Relaxed crystal structures

Ti2NiH2 (I4/mmm), relaxed in r2SCAN:
{"group": "I4/mmm", "cell": {"a": 2.95, "c": 11.075}, "sites": [["Ni", "2a", 0, 0, 0], ["Ti", "4e", 0, 0, 0.3599], ["H", "4d", 0, 0.5, 0.25]]}

Ta5NiH4 (P-4m2), relaxed in r2SCAN:
{"group": "P-4m2", "cell": {"a": 3.383, "c": 9.729}, "sites": [["Ni", "1a", 0, 0, 0], ["Ta", "2f", 0.5, 0.5, 0.1401], ["Ta", "2e", 0, 0, 0.3179], ["Ta", "1c", 0.5, 0.5, 0.5], ["H", "2g", 0, 0.5, 0.2283], ["H", "2g", 0, 0.5, 0.5908]]}

Ta2NiH2 (I-4), relaxed in r2SCAN:
{"group": "I-4", "cell": {"a": 6.331, "c": 5.129}, "sites": [["Ni", "4e", 0, 0, 0.7557], ["Ta", "8g", 0.1559, 0.6625, -0.0155], ["H", "8g", 0.2605, 0.4168, 0.1747]]}

TaNiH2 (Cmcm), relaxed in r2SCAN:
{"group": "Cmcm", "cell": {"a": 2.973, "b": 10.22, "c": 4.418}, "sites": [["Ta", "4c", 0, 0.1476, 0.25], ["Ni", "4c", 0, 0.4407, 0.25], ["H", "8f", 0, 0.3134, 0.4803]]}

TaNiH3 (Cmcm), relaxed in r2SCAN:
{"group": "Cmcm", "cell": {"a": 3.368, "b": 9.95, "c": 4.208}, "sites": [["Ta", "4c", 0, 0.1427, 0.25], ["Ni", "4c", 0, 0.4329, 0.25], ["H", "4c", 0, 0.9325, 0.25], ["H", "8f", 0, 0.3095, 0.5116]]}

TaNiH (Cmc21), relaxed in r2SCAN:
{"group": "Cmc2_1", "cell": {"a": 3.003, "b": 10, "c": 4.162}, "sites": [["Ta", "4a", 0, 0.1438, 0.25], ["Ni", "4a", 0, 0.4327, 0.2353], ["H", "4a", 0, 0.3025, 0.4932]]}

Ta2CoNiH3 (Cm), relaxed in r2SCAN:
{"group": "Cm", "cell": {"a": 10.035, "b": 3.037, "c": 4.282, "beta": 88.65}, "sites": [["Ta", "2a", 0.146, 0, 0.25], ["Ta", "2a", 0.8655, 0, 0.7412], ["Co", "2a", 0.4431, 0, 0.246], ["Ni", "2a", 0.577, 0, 0.7311], ["H", "2a", 0.3089, 0, 0.4925], ["H", "2a", 0.3178, 0, 0.0002], ["H", "2a", 0.6971, 0, 0.9795]]}

Ta2Ni2H3 (Cm), relaxed in r2SCAN:
{"group": "Cm", "cell": {"a": 10.222, "b": 2.925, "c": 4.335, "beta": 89.06}, "sites": [["Ta", "2a", 0.146, 0, 0.25], ["Ta", "2a", 0.8497, 0, 0.7344], ["Ni", "2a", 0.4406, 0, 0.2389], ["Ni", "2a", 0.5625, 0, 0.7294], ["H", "2a", 0.3031, 0, 0.477], ["H", "2a", 0.3112, 0, 0.0099], ["H", "2a", 0.6845, 0, 0.9644]]}

Ta2Ni2H3 (Pmc21), relaxed in r2SCAN:
{"group": "Pmc2_1", "cell": {"a": 2.942, "b": 10.184, "c": 4.324}, "sites": [["Ta", "2a", 0, 0.144, 0.25], ["Ta", "2b", 0.5, 0.65, 0.2457], ["Ni", "2a", 0, 0.4408, 0.2532], ["Ni", "2b", 0.5, 0.9357, 0.2277], ["H", "2a", 0, 0.3034, 0.4838], ["H", "2a", 0, 0.3102, 0.0176], ["H", "2b", 0.5, 0.8143, 0.4733]]}

Ta2Ni2H3 (P-4m2), relaxed in r2SCAN:
{"group": "P-4m2", "cell": {"a": 3.028, "c": 6.995}, "sites": [["Ni", "2g", 0, 0.5, 0.0969], ["Ta", "2g", 0, 0.5, 0.687], ["H", "1a", 0, 0, 0], ["H", "1c", 0.5, 0.5, 0.5], ["H", "1d", 0, 0, 0.5]]}
